Relaxed structures from a DFT study of interstitial H in amorphous In-Zn oxide (In:Zn = 2:1)

They can include metastable forms and reference structures, such as a clean host or a free molecule. Learned potentials proposed many of the starting structures, and made any amorphous part.

A periodic cell (In48O96Zn24), relaxed in r2SCAN:
168
Lattice="13.0123 0 0 0 13.0123 0 0 0 13.0123" pbc="T T T"
O 8.856 8.467 0.045
O 3.736 1.366 0.571
In 2.992 12.332 0.602
O 10.722 6.369 0.723
In 4.253 9.359 0.835
In 9.179 2.71 0.883
O 7.785 11.063 0.917
Zn 5.74 4.847 0.967
O 0.874 5.702 1.03
O 2.773 7.932 0.974
Zn 7.29 0.033 1.24
O 7.144 6.215 1.182
Zn 9.703 11.043 1.238
O 0.89 2.344 1.387
Zn 1.274 9.32 1.449
O 0.211 12.149 1.438
In 12.173 1.023 1.556
In 7.479 8.905 1.632
O 11.154 2.884 1.654
O 3.964 5.477 1.676
O 2.855 10.601 1.834
In 12.921 4.147 2.069
O 10.444 12.671 2.173
O 8.143 1.375 2.315
O 10.801 9.771 2.269
O 5.606 12.617 2.302
O 5.617 3.17 2.354
In 11.157 7.449 2.392
O 8.654 4.016 2.527
O 0.364 7.987 2.545
In 4.555 1.339 2.569
In 2.2 6.707 2.629
O 5.48 9.118 2.561
O 2.733 0.198 2.711
O 8.872 7.811 2.883
In 12.046 11.432 2.98
In 7.971 5.92 3.125
Zn 5.92 11.027 3.243
Zn 7.282 2.781 3.341
O 11.517 5.378 3.326
Zn 10.443 3.75 3.405
In 4.397 4.438 3.55
Zn 9.4 0.578 3.609
O 7.706 10.268 3.641
O 12.584 0.603 3.747
In 1.513 1.534 3.825
In 2.703 11.466 3.827
O 0.467 3.332 3.939
O 6.112 5.59 4.038
O 0.818 10.567 3.955
O 2.605 5.324 4.123
In 9.698 9.47 4.114
O 3.664 2.432 4.213
Zn 4.557 8.691 4.268
O 2.698 7.989 4.353
O 11.251 8.055 4.434
O 10.122 2.237 4.598
In 0.465 8.404 4.607
O 4.433 10.665 4.672
O 11.198 11.002 4.847
O 8.874 5.625 5.025
O 8.565 12.622 5.139
O 7.001 2.638 5.227
Zn 0.927 4.632 5.192
Zn 11.83 1.584 5.371
O 1.811 12.981 5.388
In 11.015 6.23 5.484
Zn 7.487 10.87 5.455
O 0.176 6.51 5.618
In 0.12 11.544 5.768
O 5.475 0.169 5.855
In 3.251 6.437 5.903
O 5.139 7.569 5.879
In 4.87 2.294 5.989
In 8.98 3.675 5.979
In 6.49 5.809 6.069
O 9.04 9.808 6.083
O 4.644 4.585 6.272
O 10.959 4.344 6.351
O 0.526 9.43 6.386
In 7.44 0.832 6.487
Zn 4.813 11.526 6.475
In 10.019 11.781 6.497
O 0.151 2.341 6.665
O 11.766 12.953 6.735
O 1.921 4.992 6.777
O 6.594 10.549 7.146
O 10.884 7.391 7.34
In 1.497 0.822 7.369
O 8.824 2.187 7.39
O 7.65 4.736 7.383
O 3.237 2.032 7.531
Zn 0.812 6.542 7.537
Zn 12.064 8.955 7.528
O 2.584 7.56 7.636
In 5.628 8.705 7.618
Zn 3.195 3.995 7.745
O 7.495 7.538 7.658
O 4.063 10.252 7.744
O 1.054 11.591 7.687
O 5.956 1.927 7.791
In 9.276 8.662 7.764
In 12.076 3.635 7.883
In 2.034 9.657 7.889
O 8.57 12.567 7.911
O 10.94 10.477 7.966
Zn 7.211 3.15 8.528
O 12.948 5.303 8.771
In 12.17 11.977 8.778
Zn 9.537 1.393 8.964
O 0.132 8.153 8.955
In 7.34 11.358 9.027
In 4.53 1.084 9.069
In 7.882 6.004 9.132
O 0.445 0.685 9.203
O 5.208 7.469 9.196
O 3.158 12.526 9.264
O 3.078 4.942 9.431
O 11.02 2.858 9.526
O 9.854 5.493 9.496
In 11.453 6.825 9.607
In 3.227 7.109 9.677
O 9.776 8.447 9.744
O 6.498 4.488 9.848
O 5.823 12.573 9.766
O 10.745 0.146 9.877
O 2.676 9.318 9.953
In 4.203 10.884 10.015
O 8.007 2.099 10.085
O 6.131 9.912 10.231
Zn 1.624 12.576 10.328
O 0.162 11.103 10.442
In 12.249 1.605 10.641
In 1.105 4.775 10.555
O 4.275 2.236 10.732
Zn 10.472 4.257 10.848
In 4.608 4.342 10.854
In 0.739 8.903 10.901
Zn 7.254 0.653 11.019
O 8.2 11.701 10.954
O 0.819 2.784 11.06
O 7.719 6.717 11.099
In 6.043 7.853 11.126
O 1.665 6.834 11.157
Zn 7.542 3.613 11.306
O 12.135 5.187 11.285
O 11.903 7.961 11.515
O 4.48 6.471 11.577
In 10.149 9.124 11.632
In 9.905 12.723 11.746
O 2.769 4.213 12.1
O 1.66 0.064 12.192
In 6.501 11.048 12.176
O 9.116 4.203 12.31
O 4.233 11.006 12.322
O 11.788 0.598 12.431
Zn 5.208 1.792 12.4
O 5.957 3.627 12.488
O 10.739 10.942 12.48
In 12.858 11.637 12.487
O 6.222 0.148 12.568
In 2.063 2.275 12.634
O 8.754 1.12 12.652
Zn 12.382 6.387 12.745
O 0.903 9.861 12.725
In 2.847 6.112 12.898
In 8.785 6.323 12.871
O 6.078 9.003 12.897

A periodic cell (HIn48O96Zn24, charge +1), relaxed in r2SCAN:
169
Lattice="13.0123 0 0 0 13.0123 0 0 0 13.0123" pbc="T T T"
O 8.833 8.568 0.013
O 6.03 9.007 0.028
O 3.698 1.332 0.568
O 10.768 6.489 0.67
In 2.763 12.327 0.675
In 9.225 2.812 0.847
Zn 5.785 4.913 0.881
In 4.186 9.358 0.905
O 7.79 11.123 0.916
O 2.714 7.914 1
O 0.909 5.619 1.075
O 7.172 6.261 1.154
Zn 9.715 10.952 1.173
Zn 7.296 0.007 1.361
Zn 1.207 9.279 1.433
O 0.3 12.121 1.385
In 12.203 1.014 1.529
O 0.945 2.304 1.492
O 11.199 2.906 1.637
O 4.011 5.508 1.638
In 7.468 8.926 1.653
O 2.747 10.557 1.877
O 10.517 12.649 2.067
O 8.248 1.41 2.233
In 12.957 4.097 2.168
O 5.641 3.122 2.287
O 10.85 9.761 2.253
In 11.18 7.451 2.416
O 5.677 12.627 2.443
In 4.559 1.316 2.535
O 8.667 4.051 2.512
O 0.349 7.939 2.59
O 5.411 9.085 2.631
In 2.19 6.707 2.673
O 2.756 0.169 2.753
O 8.908 7.778 2.856
In 12.094 11.425 2.952
In 7.958 5.929 3.116
Zn 7.307 2.77 3.28
O 11.558 5.405 3.317
Zn 5.785 10.951 3.267
Zn 10.446 3.832 3.386
In 4.412 4.421 3.411
O 7.748 10.241 3.446
Zn 9.583 0.675 3.491
O 12.586 0.587 3.713
In 1.522 1.513 3.84
In 2.684 11.435 3.878
O 0.471 3.299 4.027
O 0.814 10.539 3.979
O 2.642 5.267 4.113
O 6.132 5.474 4.054
In 9.708 9.478 4.064
O 3.737 2.422 4.233
Zn 4.497 8.636 4.303
O 2.64 7.929 4.412
O 11.221 8.049 4.484
O 10.199 2.334 4.569
In 0.439 8.387 4.65
O 4.355 10.584 4.733
O 11.269 10.961 4.819
O 8.849 12.769 5.032
O 8.841 5.6 5.064
Zn 7.55 11.223 5.058
O 6.974 2.581 5.169
Zn 0.9 4.654 5.229
Zn 11.862 1.582 5.361
O 1.821 12.979 5.393
In 10.945 6.289 5.591
O 0.114 6.497 5.693
O 6.174 12.413 5.725
O 5.137 7.509 5.826
In 0.143 11.518 5.788
In 3.31 6.372 5.914
O 8.935 9.975 5.926
In 4.903 2.584 5.99
In 9.063 3.618 6.032
In 6.622 5.784 6.062
In 7.553 0.849 6.375
O 0.49 9.419 6.425
In 10.114 11.784 6.418
O 10.961 4.416 6.461
O 4.713 4.649 6.467
Zn 5.042 11.204 6.557
O 0.203 2.33 6.664
O 11.82 12.981 6.707
O 1.953 4.984 6.781
O 9.069 1.952 7.275
H 7.786 11.553 7.278
In 1.53 0.797 7.383
O 7.663 4.52 7.395
O 10.648 7.541 7.444
O 3.274 2.038 7.536
Zn 0.894 6.559 7.549
O 7.408 7.262 7.512
O 6.801 10.101 7.503
O 5.95 1.724 7.598
In 8.9 8.777 7.604
Zn 11.969 8.99 7.552
O 2.699 7.553 7.658
In 5.514 8.499 7.652
O 1.063 11.605 7.708
O 8.35 12.212 7.745
Zn 3.132 3.976 7.85
O 4.078 10.182 7.823
In 12.135 3.578 7.887
In 2.014 9.632 7.901
O 10.955 10.554 7.956
Zn 6.966 3.1 8.519
O 13 5.255 8.75
O 0.193 8.09 8.828
In 12.148 12.047 8.783
In 4.561 0.997 9.042
Zn 9.564 1.63 9.07
In 7.824 5.931 9.128
O 0.435 0.751 9.22
O 5.221 7.404 9.322
O 3.129 12.519 9.279
In 7.377 10.987 9.351
O 3.045 4.967 9.491
O 9.819 5.557 9.487
In 11.508 6.73 9.467
O 11.04 2.943 9.581
O 8.739 9.36 9.585
O 5.836 12.476 9.749
In 3.208 7.146 9.755
O 10.675 0.21 9.873
O 7.856 2.075 9.943
O 6.475 4.47 9.866
O 2.578 9.316 9.99
In 4.123 10.869 10.079
Zn 1.592 12.591 10.343
O 0.146 11.131 10.434
O 5.924 9.902 10.548
In 1.106 4.788 10.576
In 12.223 1.606 10.686
O 4.383 2.23 10.658
In 0.555 8.887 10.834
Zn 7.157 0.598 10.93
In 4.608 4.345 10.879
Zn 10.456 4.351 10.867
O 7.788 6.836 11.037
O 11.495 8.219 10.954
O 8.126 11.792 11.127
O 0.677 2.876 11.233
O 12.122 5.341 11.228
O 1.601 6.845 11.202
In 6.047 7.861 11.249
Zn 7.575 3.495 11.324
In 9.797 9.309 11.362
O 4.478 6.46 11.65
In 9.839 12.827 11.801
O 2.782 4.188 12.116
O 1.583 0.121 12.177
O 9.099 4.328 12.285
In 6.357 11.126 12.339
O 8.838 1.486 12.367
Zn 5.18 1.803 12.417
O 10.638 10.975 12.388
O 11.772 0.577 12.45
O 5.969 3.63 12.475
O 4.113 11.06 12.45
In 12.738 11.569 12.471
O 6.282 0.242 12.649
In 2.033 2.281 12.68
O 0.571 9.678 12.739
In 8.823 6.434 12.836
In 2.83 6.102 12.919
Zn 12.427 6.151 12.878

A periodic cell (HIn48O96Zn24, charge +1), relaxed in HSE06:
169
Lattice="13.0123 0 0 0 13.0123 0 0 0 13.0123" pbc="T T T"
O 6.023 8.988 0.037
O 3.692 1.35 0.565
In 2.834 12.337 0.644
O 10.759 6.537 0.658
In 9.222 2.805 0.853
Zn 5.777 4.899 0.883
In 4.193 9.358 0.918
O 7.773 11.12 0.924
O 2.729 7.91 1.005
O 0.911 5.621 1.079
O 7.179 6.231 1.162
Zn 9.712 10.977 1.178
Zn 7.271 0.03 1.337
Zn 1.21 9.275 1.414
O 0.236 12.108 1.394
In 12.18 1.001 1.513
O 0.906 2.301 1.453
O 11.188 2.892 1.633
O 4 5.505 1.642
In 7.47 8.944 1.655
O 2.744 10.581 1.846
In 12.953 4.086 2.148
O 10.499 12.657 2.081
O 8.233 1.417 2.237
O 5.628 3.135 2.29
O 10.828 9.766 2.27
In 11.181 7.431 2.427
O 5.651 12.658 2.435
In 4.541 1.341 2.54
O 8.662 4.054 2.511
O 0.35 7.944 2.598
O 5.409 9.114 2.636
O 2.741 0.191 2.738
In 2.186 6.711 2.668
O 8.884 7.776 2.854
In 12.063 11.433 2.968
In 7.954 5.926 3.123
Zn 7.297 2.779 3.281
O 11.579 5.388 3.272
Zn 5.795 10.983 3.269
Zn 10.44 3.837 3.377
In 4.416 4.435 3.416
Zn 9.561 0.687 3.501
O 7.747 10.241 3.456
O 12.561 0.61 3.698
In 1.489 1.502 3.821
In 2.653 11.45 3.835
O 0.535 3.318 3.99
O 0.806 10.55 3.984
O 2.671 5.301 4.115
O 6.141 5.468 4.074
In 9.704 9.459 4.062
O 3.765 2.437 4.24
Zn 4.478 8.663 4.306
O 2.63 7.933 4.409
O 11.21 8.025 4.474
O 10.186 2.354 4.585
In 0.435 8.385 4.652
O 4.315 10.619 4.705
O 11.279 10.948 4.832
O 8.853 5.594 5.058
Zn 7.596 11.198 5.088
O 8.87 12.766 5.058
O 6.964 2.556 5.171
Zn 0.911 4.676 5.208
Zn 11.839 1.565 5.369
O 1.788 13.001 5.377
In 10.923 6.307 5.63
O 0.091 6.501 5.694
O 6.205 12.37 5.739
O 5.128 7.519 5.838
In 0.148 11.503 5.796
In 3.309 6.387 5.917
O 8.969 9.942 5.934
In 4.912 2.595 5.992
In 9.058 3.619 6.038
In 6.61 5.775 6.078
In 7.548 0.834 6.376
O 0.501 9.408 6.427
In 10.128 11.766 6.427
O 10.935 4.439 6.488
O 4.712 4.65 6.47
Zn 5.002 11.206 6.521
O 0.161 2.354 6.674
O 11.834 12.969 6.698
O 1.959 5 6.768
In 1.494 0.83 7.349
O 9.026 1.965 7.289
H 7.783 11.54 7.292
O 7.66 4.515 7.388
O 3.257 2.023 7.538
Zn 0.887 6.558 7.546
O 7.396 7.232 7.536
O 10.628 7.553 7.453
O 6.855 10.046 7.54
O 5.934 1.715 7.589
In 8.869 8.763 7.621
Zn 11.966 8.988 7.558
O 2.686 7.555 7.662
In 5.522 8.495 7.658
O 1.092 11.608 7.693
O 8.361 12.191 7.741
Zn 3.123 3.975 7.841
O 4.094 10.17 7.806
In 12.118 3.608 7.895
In 2.03 9.637 7.892
O 10.996 10.577 7.953
Zn 6.978 3.078 8.519
O 13.003 5.256 8.763
O 0.176 8.081 8.841
In 12.174 12.049 8.78
In 4.556 0.974 9.031
Zn 9.572 1.642 9.073
In 7.841 5.907 9.137
O 0.453 0.738 9.207
O 5.187 7.46 9.345
O 3.165 12.485 9.338
In 7.406 10.973 9.365
O 3.045 4.964 9.492
O 9.832 5.575 9.509
In 11.522 6.733 9.489
O 11.056 2.945 9.588
O 8.795 9.376 9.597
O 5.862 12.464 9.704
In 3.197 7.142 9.752
O 10.696 0.217 9.86
O 6.474 4.469 9.854
O 7.87 2.08 9.965
O 2.577 9.322 9.971
In 4.156 10.84 10.072
Zn 1.599 12.583 10.348
O 0.143 11.137 10.44
O 4.423 2.232 10.62
In 1.117 4.786 10.584
O 5.949 9.904 10.569
In 12.242 1.601 10.665
In 0.562 8.898 10.822
Zn 7.152 0.578 10.904
In 4.606 4.34 10.87
Zn 10.471 4.358 10.883
O 7.768 6.816 11.04
O 11.511 8.213 10.97
O 8.135 11.8 11.128
O 0.71 2.855 11.187
O 12.146 5.332 11.243
O 1.617 6.843 11.199
Zn 7.565 3.507 11.327
In 6.042 7.85 11.263
In 9.822 9.299 11.385
O 4.479 6.444 11.648
In 9.856 12.832 11.773
O 2.776 4.181 12.116
O 1.601 0.105 12.195
O 9.1 4.325 12.294
In 6.374 11.117 12.342
O 11.789 0.574 12.423
O 8.855 1.454 12.406
Zn 5.167 1.804 12.4
O 10.633 10.984 12.389
O 5.953 3.632 12.462
O 4.146 11.047 12.46
In 12.74 11.562 12.477
O 6.265 0.233 12.622
In 2.014 2.278 12.68
O 0.566 9.672 12.722
In 8.806 6.433 12.844
In 2.839 6.095 12.919
Zn 12.423 6.181 12.881
O 8.806 8.563 13.008

A periodic cell (HIn48O96Zn24, charge +1), relaxed in r2SCAN:
169
Lattice="13.0123 0 0 0 13.0123 0 0 0 13.0123" pbc="T T T"
O 3.731 1.487 0.638
In 3.128 12.434 0.602
O 10.787 6.503 0.665
In 4.208 9.351 0.799
In 9.193 2.739 0.94
Zn 5.798 4.998 0.903
O 2.709 7.931 0.922
O 7.721 11.081 0.992
O 0.933 5.574 1.102
O 7.229 6.314 1.14
Zn 7.266 0.12 1.171
Zn 9.656 11.001 1.207
Zn 1.177 9.251 1.334
In 12.166 0.977 1.523
O 0.868 2.291 1.492
O 0.106 12.088 1.455
O 4.025 5.553 1.61
In 7.435 8.839 1.584
O 2.698 10.575 1.632
O 11.175 2.843 1.715
O 5.455 12.546 2.1
In 12.956 4.068 2.234
O 10.445 12.701 2.221
O 5.621 3.106 2.335
O 10.723 9.773 2.309
O 8.094 1.363 2.38
In 11.135 7.519 2.398
O 8.681 4.017 2.543
O 0.335 7.95 2.549
O 5.432 9.117 2.502
In 2.206 6.737 2.616
O 2.712 0.174 2.737
In 4.572 1.295 2.672
O 8.869 7.821 2.867
In 11.959 11.395 3.025
In 8.019 5.921 3.096
Zn 5.952 11.057 3.144
O 11.512 5.35 3.342
Zn 7.264 2.813 3.364
In 4.397 4.429 3.413
Zn 10.446 3.713 3.455
In 2.591 11.312 3.595
Zn 9.331 0.533 3.652
O 7.584 10.196 3.742
In 1.598 1.476 4.007
O 6.16 5.483 3.965
O 0.731 10.535 3.952
O 12.771 0.35 4.103
O 0.479 3.248 4.085
O 2.638 5.326 4.073
O 3.636 2.483 4.215
Zn 4.576 8.762 4.239
In 9.608 9.473 4.161
O 2.706 8.015 4.317
O 11.2 8.041 4.472
O 4.358 10.746 4.52
O 10.18 2.178 4.623
In 0.44 8.4 4.611
O 11.131 10.963 4.904
O 8.876 5.569 5.035
O 8.488 12.546 5.147
Zn 0.992 4.657 5.202
O 7.084 2.712 5.26
O 5.434 0.38 5.541
Zn 11.824 1.503 5.479
In 11.023 6.2 5.499
O 2.168 12.909 5.549
O 0.176 6.504 5.629
Zn 7.303 10.788 5.557
O 5.245 7.529 5.709
In 0.09 11.652 5.736
In 3.376 6.457 5.829
In 4.932 2.437 5.972
In 9.05 3.573 6.016
In 6.668 5.665 5.978
Zn 4.056 12.169 5.959
O 8.93 9.779 6.128
O 4.736 4.619 6.319
O 10.997 4.328 6.409
O 0.536 9.48 6.355
In 7.391 0.764 6.474
In 9.934 11.717 6.549
O 0.232 2.212 6.725
O 2.036 5.073 6.744
O 11.647 12.919 6.829
O 6.369 10.368 7.224
O 8.873 2.036 7.367
O 7.724 4.593 7.411
O 10.909 7.398 7.437
H 4.83 10.609 7.363
In 1.608 0.763 7.544
Zn 0.949 6.565 7.504
O 7.624 7.298 7.472
O 2.809 7.677 7.545
In 5.842 8.407 7.499
Zn 12.121 8.972 7.531
O 3.865 10.865 7.481
O 3.281 2.098 7.556
O 0.985 11.629 7.684
O 5.99 1.864 7.754
Zn 3.254 4.049 7.765
In 9.286 8.639 7.786
In 2.063 9.709 7.802
In 12.147 3.523 7.886
O 8.417 12.427 7.905
O 10.939 10.401 8.033
Zn 7.248 3.057 8.55
O 0.056 5.204 8.716
O 0.343 8.062 8.79
In 12.132 11.985 8.803
Zn 9.521 1.304 8.957
In 4.551 1.136 9.077
In 7.871 5.916 9.107
In 7.365 11.099 9.105
O 5.288 7.409 9.155
O 0.387 0.72 9.283
O 3.041 12.712 9.334
O 3.119 5.016 9.431
O 9.862 5.592 9.541
In 11.617 6.674 9.473
O 11.017 2.897 9.551
In 3.256 7.205 9.645
O 8.593 9.369 9.564
O 5.777 12.521 9.66
O 10.698 0.135 9.921
O 6.561 4.433 9.874
O 2.68 9.421 9.852
O 8.016 2.03 10.11
In 4.121 11.046 10.063
O 5.911 9.95 10.33
In 1.18 4.782 10.542
O 0.178 11.135 10.472
Zn 1.551 12.665 10.474
In 12.194 1.626 10.702
O 4.384 2.298 10.735
O 11.458 8.334 10.738
Zn 7.073 0.57 10.849
Zn 10.488 4.306 10.841
In 4.664 4.396 10.842
In 0.578 8.914 10.765
O 7.793 6.822 11.007
O 8.097 11.752 11.047
O 1.661 6.897 11.116
In 6.091 7.931 11.079
O 0.703 2.868 11.225
O 12.178 5.347 11.226
In 9.761 9.352 11.316
Zn 7.599 3.527 11.35
O 4.507 6.539 11.536
In 9.79 12.81 11.786
O 2.786 4.235 12.074
In 6.428 11.083 12.249
O 1.629 0.105 12.319
O 9.169 4.246 12.319
O 4.186 11.058 12.328
O 10.589 10.979 12.427
O 6.152 0.21 12.518
O 11.733 0.581 12.453
Zn 5.217 1.912 12.487
O 6.007 3.719 12.507
In 12.722 11.543 12.514
O 8.678 1.192 12.745
In 2.02 2.32 12.729
O 0.407 9.583 12.7
In 2.875 6.145 12.846
In 8.86 6.409 12.777
Zn 12.45 6.051 12.934
O 6.044 9.008 12.898
O 8.847 8.547 12.981

A periodic cell (HIn48O96Zn24, charge +1), relaxed in HSE06:
169
Lattice="13.0123 0 0 0 13.0123 0 0 0 13.0123" pbc="T T T"
O 3.698 1.459 0.602
In 3.059 12.426 0.579
O 10.778 6.533 0.677
In 4.216 9.365 0.817
In 9.19 2.744 0.942
Zn 5.793 4.984 0.909
O 2.734 7.928 0.933
O 7.727 11.072 0.995
O 0.931 5.575 1.121
O 7.23 6.298 1.148
Zn 7.275 0.136 1.176
Zn 9.67 11.027 1.21
Zn 1.184 9.23 1.315
In 12.144 0.986 1.448
O 0.811 2.308 1.387
O 0.072 12.1 1.438
O 4.012 5.541 1.616
In 7.437 8.859 1.58
O 2.693 10.583 1.624
O 11.163 2.838 1.713
O 5.501 12.592 2.144
In 12.958 4.047 2.226
O 10.465 12.723 2.229
O 5.604 3.104 2.331
O 10.723 9.79 2.324
O 8.111 1.39 2.374
In 11.133 7.532 2.405
O 8.673 4.034 2.529
O 5.442 9.13 2.505
In 4.541 1.305 2.625
In 2.207 6.728 2.612
O 0.338 7.953 2.554
O 2.691 0.179 2.731
O 8.849 7.831 2.864
In 11.96 11.422 3.037
In 8.014 5.928 3.103
Zn 5.959 11.073 3.162
O 11.541 5.333 3.341
Zn 7.257 2.824 3.362
Zn 10.43 3.728 3.443
In 4.396 4.419 3.416
In 2.576 11.318 3.579
Zn 9.334 0.56 3.658
O 7.585 10.211 3.777
O 0.554 3.231 4.047
O 6.166 5.458 3.967
O 0.731 10.543 3.956
In 1.617 1.445 4.067
O 2.662 5.336 4.073
O 12.803 0.311 4.178
O 3.663 2.46 4.214
Zn 4.567 8.761 4.239
In 9.602 9.478 4.159
O 2.702 8 4.312
O 11.188 8.027 4.463
O 4.329 10.748 4.495
O 10.189 2.205 4.638
In 0.441 8.399 4.607
O 11.132 10.957 4.904
O 8.886 5.544 5.023
Zn 1.005 4.666 5.173
O 8.512 12.57 5.153
O 7.083 2.718 5.266
Zn 11.809 1.48 5.501
In 11.019 6.198 5.499
O 5.464 0.355 5.596
O 0.168 6.505 5.619
Zn 7.327 10.792 5.604
O 2.199 12.933 5.57
O 5.236 7.492 5.718
In 0.073 11.636 5.741
In 3.365 6.456 5.832
In 4.943 2.402 5.971
In 9.053 3.562 6.029
In 6.647 5.592 5.973
Zn 4.067 12.151 5.957
O 8.949 9.76 6.128
O 4.732 4.581 6.313
O 10.979 4.35 6.441
O 0.547 9.465 6.351
In 7.4 0.752 6.502
In 9.93 11.711 6.547
O 0.208 2.223 6.745
O 2.037 5.072 6.732
O 11.633 12.905 6.834
O 6.356 10.315 7.245
O 8.869 2.025 7.376
O 7.729 4.595 7.417
O 10.902 7.405 7.446
H 4.807 10.562 7.363
O 3.852 10.837 7.449
In 1.588 0.769 7.527
Zn 0.946 6.568 7.495
O 7.64 7.29 7.512
O 2.786 7.667 7.549
In 5.859 8.363 7.49
Zn 12.121 8.973 7.527
O 3.268 2.075 7.566
O 0.977 11.628 7.665
O 5.976 1.862 7.766
Zn 3.249 4.038 7.756
In 9.287 8.645 7.794
In 2.067 9.712 7.797
O 8.361 12.346 7.848
In 12.157 3.56 7.886
O 10.947 10.408 8.023
Zn 7.208 3.068 8.56
O 0.058 5.22 8.727
O 0.33 8.066 8.803
In 12.116 11.989 8.79
Zn 9.572 1.462 9.01
In 4.537 1.11 9.072
In 7.896 5.913 9.12
In 7.353 11.078 9.114
O 5.259 7.47 9.177
O 0.392 0.693 9.264
O 3.123 5.021 9.426
O 3.066 12.665 9.365
In 11.624 6.687 9.479
O 11.052 2.919 9.563
O 9.877 5.609 9.565
In 3.249 7.209 9.642
O 8.627 9.384 9.573
O 5.778 12.514 9.657
O 2.674 9.431 9.843
O 10.695 0.168 9.895
O 6.556 4.463 9.873
O 8.007 2.061 10.126
In 4.138 11.027 10.099
O 5.925 9.96 10.376
Zn 1.538 12.612 10.444
In 1.192 4.799 10.542
O 0.139 11.126 10.46
In 12.229 1.618 10.677
O 4.397 2.305 10.702
Zn 7.079 0.56 10.822
In 4.658 4.398 10.835
O 11.465 8.324 10.76
In 0.576 8.92 10.755
Zn 10.512 4.334 10.869
O 7.783 6.822 11.017
O 8.093 11.764 11.04
O 0.743 2.861 11.146
O 1.681 6.906 11.115
In 6.086 7.927 11.097
O 12.206 5.355 11.242
In 9.771 9.338 11.327
Zn 7.583 3.557 11.361
O 4.511 6.53 11.538
In 9.791 12.813 11.743
O 2.776 4.245 12.07
O 1.602 0.096 12.287
O 9.166 4.259 12.329
In 6.438 11.097 12.263
O 11.738 0.573 12.403
O 10.576 10.989 12.414
O 4.19 11.071 12.353
O 6.178 0.221 12.514
Zn 5.196 1.895 12.459
O 5.979 3.715 12.496
In 12.703 11.534 12.503
In 2.009 2.325 12.687
O 0.436 9.601 12.678
O 8.731 1.183 12.756
In 2.891 6.147 12.847
In 8.845 6.415 12.794
O 6.037 9.014 12.907
Zn 12.444 6.067 12.954
O 8.836 8.543 12.974
